Relaxed structures from a DFT study of Cl2 adsorbed on bare NiSi(010), in the setting Pnma, whose b is the shortest axis

They can include metastable forms and reference structures, such as a clean host or a free molecule. Learned potentials proposed many of the starting structures, and made any amorphous part.

A slab (Cl2Ni40Si40), relaxed in r2SCAN+rVV10 with the first 32 atoms held:
82
Lattice="10.1792 0 0 0 11.0949 0 0 0 24" pbc="T T F"
Si 4.181 0.468 5
Si 9.271 0.468 5
Si 1.636 2.305 5
Si 6.726 2.305 5
Ni 5.048 3.819 5
Ni 10.138 3.819 5
Ni 2.503 4.502 5
Ni 7.593 4.502 5
Si 4.181 6.016 5
Si 9.271 6.016 5
Si 1.636 7.853 5
Si 6.726 7.853 5
Ni 5.048 9.367 5
Ni 10.138 9.367 5
Ni 2.503 10.049 5
Ni 7.593 10.049 5
Ni 2.586 1.046 6.674
Ni 7.676 1.046 6.674
Ni 0.041 1.728 6.674
Ni 5.131 1.728 6.674
Si 3.453 3.242 6.674
Si 8.543 3.242 6.674
Si 0.908 5.079 6.674
Si 5.998 5.079 6.674
Ni 2.586 6.593 6.674
Ni 7.676 6.593 6.674
Ni 0.041 7.276 6.674
Ni 5.131 7.276 6.674
Si 3.453 8.79 6.674
Si 8.543 8.79 6.674
Si 0.908 10.627 6.674
Si 5.998 10.627 6.674
Si 4.205 5.878 8.21
Si 9.294 5.878 8.211
Si 1.62 8.011 8.204
Si 6.709 8.011 8.204
Ni 2.483 4.409 8.349
Ni 7.573 4.409 8.348
Si 4.17 0.55 8.417
Si 9.259 0.551 8.417
Si 1.608 2.22 8.397
Si 6.698 2.219 8.398
Ni 5.028 3.741 8.369
Ni 10.118 3.741 8.37
Ni 4.999 9.452 8.363
Ni 10.089 9.452 8.363
Ni 2.484 10.127 8.383
Ni 7.573 10.127 8.384
Ni 2.595 6.601 9.598
Ni 7.684 6.601 9.598
Ni 0.036 7.279 9.719
Ni 5.125 7.279 9.72
Si 0.891 5.153 9.922
Si 5.981 5.152 9.922
Si 3.412 8.716 10.016
Si 8.502 8.716 10.017
Ni 2.52 1.102 10.184
Ni 7.609 1.102 10.185
Si 3.484 3.307 10.162
Si 8.574 3.307 10.162
Si 0.965 10.493 10.177
Si 6.053 10.494 10.178
Ni 5.078 1.647 10.252
Ni 10.168 1.646 10.252
Ni 2.476 4.927 11.525
Ni 7.566 4.928 11.525
Si 4.052 11.065 11.521
Si 9.144 11.063 11.519
Si 1.587 2.732 11.612
Si 6.677 2.733 11.611
Ni 4.98 4.153 11.602
Ni 10.071 4.153 11.602
Si 1.733 7.321 11.551
Si 6.822 7.322 11.55
Si 4.293 6.369 11.656
Si 9.383 6.368 11.656
Ni 5.038 8.854 11.689
Ni 10.128 8.852 11.69
Ni 2.389 9.607 11.785
Ni 7.478 9.608 11.783
Cl 0.997 9.849 13.561
Cl 6.088 9.852 13.559

A slab (Cl2Ni40Si40), relaxed in rev-vdW-DF2 with the first 32 atoms held:
82
Lattice="10.2708 0 0 0 11.1947 0 0 0 24.216" pbc="T T F"
Si 4.219 0.472 5.045
Si 9.354 0.472 5.045
Si 1.651 2.326 5.045
Si 6.787 2.326 5.045
Ni 5.093 3.853 5.045
Ni 10.229 3.853 5.045
Ni 2.526 4.543 5.045
Ni 7.661 4.543 5.045
Si 4.219 6.07 5.045
Si 9.354 6.07 5.045
Si 1.651 7.924 5.045
Si 6.787 7.924 5.045
Ni 5.093 9.451 5.045
Ni 10.229 9.451 5.045
Ni 2.526 10.139 5.045
Ni 7.661 10.139 5.045
Ni 2.609 1.055 6.734
Ni 7.745 1.055 6.734
Ni 0.041 1.744 6.734
Ni 5.177 1.744 6.734
Si 3.484 3.271 6.734
Si 8.62 3.271 6.734
Si 0.916 5.125 6.734
Si 6.052 5.125 6.734
Ni 2.609 6.652 6.734
Ni 7.745 6.652 6.734
Ni 0.041 7.341 6.734
Ni 5.177 7.341 6.734
Si 3.484 8.869 6.734
Si 8.62 8.869 6.734
Si 0.916 10.723 6.734
Si 6.052 10.723 6.734
Si 4.204 5.902 8.269
Si 9.338 5.902 8.269
Si 1.637 8.095 8.262
Si 6.773 8.094 8.262
Ni 5.06 9.56 8.428
Ni 10.194 9.56 8.429
Ni 2.506 10.238 8.434
Ni 7.642 10.238 8.434
Si 4.203 0.583 8.503
Si 9.338 0.582 8.503
Si 1.612 2.222 8.483
Si 6.748 2.222 8.483
Ni 5.066 3.755 8.455
Ni 10.202 3.756 8.455
Ni 2.489 4.424 8.454
Ni 7.624 4.424 8.453
Ni 2.603 6.688 9.7
Ni 7.739 6.688 9.701
Ni 0.032 7.326 9.711
Ni 5.168 7.326 9.711
Si 0.899 5.213 9.982
Si 6.035 5.213 9.982
Si 3.46 8.799 9.988
Si 8.595 8.799 9.988
Ni 2.572 1.092 10.269
Ni 7.707 1.093 10.269
Si 3.494 3.307 10.289
Si 8.629 3.308 10.288
Si 0.972 10.638 10.255
Si 6.108 10.638 10.255
Ni 0.01 1.685 10.362
Ni 5.146 1.685 10.363
Ni 2.491 4.979 11.581
Ni 7.626 4.979 11.581
Ni 5.06 9.011 11.613
Ni 10.196 9.012 11.612
Si 4.168 0.018 11.712
Si 9.303 0.018 11.71
Ni 5.029 4.215 11.669
Ni 10.164 4.213 11.669
Si 4.314 6.45 11.69
Si 9.452 6.448 11.69
Si 1.75 7.525 11.699
Si 6.885 7.523 11.7
Ni 2.463 9.759 11.713
Ni 7.598 9.759 11.713
Si 1.594 2.715 11.822
Si 6.73 2.716 11.822
Cl 1.989 2.026 13.771
Cl 7.128 2.025 13.771

A slab (Cl2Ni40Si40), relaxed in vdW-DF2 with the first 32 atoms held:
82
Lattice="10.5823 0 0 0 11.5342 0 0 0 24.9504" pbc="T T F"
Si 4.347 0.486 5.198
Si 9.638 0.486 5.198
Si 1.701 2.396 5.198
Si 6.992 2.396 5.198
Ni 5.248 3.97 5.198
Ni 10.54 3.97 5.198
Ni 2.602 4.68 5.198
Ni 7.894 4.68 5.198
Si 4.347 6.254 5.198
Si 9.638 6.254 5.198
Si 1.701 8.164 5.198
Si 6.992 8.164 5.198
Ni 5.248 9.738 5.198
Ni 10.54 9.738 5.198
Ni 2.602 10.447 5.198
Ni 7.894 10.447 5.198
Ni 2.688 1.087 6.938
Ni 7.98 1.087 6.938
Ni 0.043 1.796 6.938
Ni 5.334 1.796 6.938
Si 3.59 3.37 6.938
Si 8.881 3.37 6.938
Si 0.944 5.28 6.938
Si 6.236 5.28 6.938
Ni 2.688 6.854 6.938
Ni 7.98 6.854 6.938
Ni 0.043 7.564 6.938
Ni 5.334 7.564 6.938
Si 3.59 9.138 6.938
Si 8.881 9.138 6.938
Si 0.944 11.048 6.938
Si 6.236 11.048 6.938
Si 4.309 6.206 8.62
Si 9.6 6.206 8.62
Si 1.668 8.223 8.609
Si 6.96 8.222 8.609
Si 4.325 0.498 8.684
Si 9.616 0.497 8.684
Si 1.661 2.385 8.661
Si 6.953 2.385 8.661
Ni 5.254 3.972 8.662
Ni 10.546 3.973 8.662
Ni 2.602 4.619 8.696
Ni 7.894 4.619 8.695
Ni 5.25 9.789 8.662
Ni 10.54 9.789 8.663
Ni 2.609 10.448 8.655
Ni 7.9 10.448 8.655
Si 0.929 5.373 10.33
Si 6.221 5.373 10.33
Ni 2.653 6.914 10.289
Ni 7.945 6.914 10.29
Ni 0.007 7.537 10.291
Ni 5.298 7.537 10.291
Si 3.591 9.083 10.348
Si 8.882 9.083 10.348
Ni 2.658 1.133 10.431
Ni 7.948 1.134 10.431
Si 3.62 3.288 10.428
Si 8.911 3.289 10.427
Si 0.989 11.064 10.42
Si 6.281 11.064 10.42
Ni 0.034 1.726 10.508
Ni 5.325 1.726 10.509
Ni 2.571 4.732 11.797
Ni 7.863 4.732 11.797
Ni 5.197 4.098 11.882
Ni 10.487 4.096 11.882
Ni 5.231 9.675 11.895
Ni 10.523 9.676 11.894
Ni 2.578 10.333 11.931
Ni 7.868 10.333 11.931
Si 4.318 0.255 12.032
Si 9.609 0.255 12.03
Si 4.305 6.238 12.049
Si 9.599 6.236 12.049
Si 1.645 2.603 12.117
Si 6.936 2.604 12.117
Si 1.7 8.192 12.059
Si 6.99 8.189 12.06
Cl 1.9 1.866 14.114
Cl 7.195 1.865 14.114

A slab (Cl2Ni40Si40), relaxed in RPBE with the first 32 atoms held:
82
Lattice="10.3644 0 0 0 11.2968 0 0 0 24.4368" pbc="T T F"
Si 4.257 0.476 5.091
Si 9.44 0.476 5.091
Si 1.666 2.347 5.091
Si 6.848 2.347 5.091
Ni 5.14 3.889 5.091
Ni 10.322 3.889 5.091
Ni 2.549 4.584 5.091
Ni 7.731 4.584 5.091
Si 4.257 6.125 5.091
Si 9.44 6.125 5.091
Si 1.666 7.996 5.091
Si 6.848 7.996 5.091
Ni 5.14 9.537 5.091
Ni 10.322 9.537 5.091
Ni 2.549 10.232 5.091
Ni 7.731 10.232 5.091
Ni 2.633 1.065 6.795
Ni 7.816 1.065 6.795
Ni 0.042 1.759 6.795
Ni 5.224 1.759 6.795
Si 3.516 3.301 6.795
Si 8.699 3.301 6.795
Si 0.924 5.171 6.795
Si 6.107 5.171 6.795
Ni 2.633 6.713 6.795
Ni 7.816 6.713 6.795
Ni 0.042 7.408 6.795
Ni 5.224 7.408 6.795
Si 3.516 8.95 6.795
Si 8.699 8.95 6.795
Si 0.924 10.82 6.795
Si 6.107 10.82 6.795
Si 4.248 5.917 8.317
Si 9.43 5.917 8.317
Si 1.659 8.204 8.312
Si 6.841 8.204 8.312
Ni 5.111 3.766 8.542
Ni 10.294 3.767 8.542
Ni 2.505 4.446 8.535
Ni 7.687 4.446 8.534
Ni 5.101 9.667 8.515
Ni 10.282 9.667 8.516
Ni 2.529 10.354 8.524
Ni 7.712 10.354 8.524
Si 4.252 0.607 8.591
Si 9.433 0.606 8.591
Si 1.641 2.226 8.572
Si 6.824 2.226 8.572
Ni 2.622 6.743 9.722
Ni 7.804 6.743 9.723
Ni 0.027 7.39 9.731
Ni 5.21 7.39 9.731
Si 0.895 5.267 10.061
Si 6.078 5.267 10.061
Si 3.475 8.861 10.068
Si 8.656 8.861 10.068
Ni 2.592 1.111 10.404
Ni 7.774 1.112 10.404
Si 3.519 3.345 10.406
Si 8.7 3.346 10.405
Si 0.993 10.728 10.368
Si 6.176 10.728 10.368
Ni 0.009 1.701 10.482
Ni 5.192 1.701 10.483
Ni 2.507 5.074 11.68
Ni 7.69 5.074 11.68
Si 4.353 6.553 11.747
Si 9.538 6.551 11.747
Ni 5.106 9.044 11.697
Ni 10.289 9.045 11.696
Ni 5.07 4.292 11.781
Ni 10.252 4.29 11.781
Si 1.761 7.538 11.761
Si 6.943 7.536 11.762
Ni 2.481 9.793 11.837
Ni 7.662 9.793 11.837
Si 4.2 11.257 11.762
Si 9.382 11.257 11.76
Si 1.607 2.779 11.947
Si 6.79 2.78 11.947
Cl 1.963 2.166 13.942
Cl 7.149 2.165 13.942
